Computed properties of WMn2InB4 (Pmmm)

WMn2InB4 was derived from CrMn2AlB4 (Pmmm; itself a constructed crystal) by replacing Cr by W, then replacing Al by In.

The geometry is from PBEsol (VASP, 520 eV cutoff) under symmetry constraints. Single-point runs followed with the hybrid HSE06 (our DFT code).

Computing times, on virtual CPUs of a shared AMD EPYC server
Method | k-points | One run
PBEsol (VASP) | 13×13×5 | not given
r2SCAN (our DFT code) | 13×13×5 | 60 s on 1 CPU
HSE06 (our DFT code) | 11×11×4 | 48 s on 8 CPUs
HISS (our DFT code) | 11×11×4 | 48 s on 8 CPUs
RPA@PBEsol (VASP) | n/a | not given
PBEsol+DMFT (w2dynamics) | 12×12×4 | not given
One run is the wall time to compute the 8-atom cell from scratch, at fixed geometry with those k-points, plus any analysis of its bands, orbitals and charges, which differs between methods. The RPA's time for a cell covers about twenty starts of its program, on the primitive cell and several k-meshes, which count as one run. DMFT's k-points and times are for primitive cells, which can have fewer atoms, and one run covers its bands and all the iterations of its loop.

The formation energy's elemental references include antiferromagnetic fcc Mn. The anisotropy is the energy with the spins across an axis, as a mean over such directions, less that with them along it. Here that axis is the orthorhombic axis of 8.64 Å. It is the spin-orbit part alone, with no dipolar or shape energy, for a perfectly ordered crystal at 0 K, from the magnetic force theorem on a finer k-mesh than the one listed (in the first method, 21×22×8). In tests on 17 metals, PBEsol gave the measured sign for 16, but came within a factor of two for only 10. HSE06 tends to make a metal's bands too wide and its moments too large, so a GGA is often nearer to measurement. Bulk WMn2InB4 was computed with parallel spins. At its relaxed geometry under PBEsol, one antiparallel start ends about 65 meV per magnetic atom higher, and no other order was tried.

The crystal is orthorhombic (Pmmm). Its primitive cell in JSON:
{"lattice_angstrom": [[3.0355, 0.0, 0.0], [0.0, 2.9882, 0.0], [0.0, 0.0, 8.6356]], "species": ["B", "B", "B", "B", "In", "W", "Mn", "Mn"], "fractional": [[0.5, 0.0, 0.2161], [0.5, 0.0, 0.7839], [0.5, 0.5, 0.109], [0.5, 0.5, 0.891], [0.5, 0.0, 0.5], [0.0, 0.0, 0.0], [0.0, 0.5, 0.2747], [0.0, 0.5, 0.7253]]}

Property | PBEsol | HSE06
Formation energy (eV/atom) | −0.260 | n/a
Spin moment per atom (μB) | 0.30 | 0.65
Volume per atom (Å³) | 9.79 | n/a
Magnetocrystalline anisotropy (positive for an easy axis), in meV/atom | 0.007 | n/a

It has no band gap in PBEsol, and the states at the Fermi level are mainly Mn d. It has none in HSE06 or HISS either. Dynamical mean-field theory (PBEsol+DMFT in w2dynamics; U = 6 eV and J = 0.76 eV on Mn d) describes the paramagnet at 600 K. Such results depend on U and J. The paramagnet is a metal whose quasiparticles are damped, so its mass enhancement is rough. It has a mass enhancement of 2.4 and unscreened d moments of up to 1.0 μB.

At 0 K, PBEsol in our DFT code finds no imaginary vibration at the zone centre. The RPA's numerical error is about 5 meV per atom in a crystal with a clear gap and 15 in one without (40 in a magnetic metal), or at times three times that, so it doesn't resolve smaller differences. Its formation energies count from magnetic elements whose own energies can be 0.1 to 0.2 eV per atom off. In RPA@PBEsol (VASP), at the PBEsol geometry and so with some strain energy, this crystal's formation energy from the elements is −0.186 eV/atom.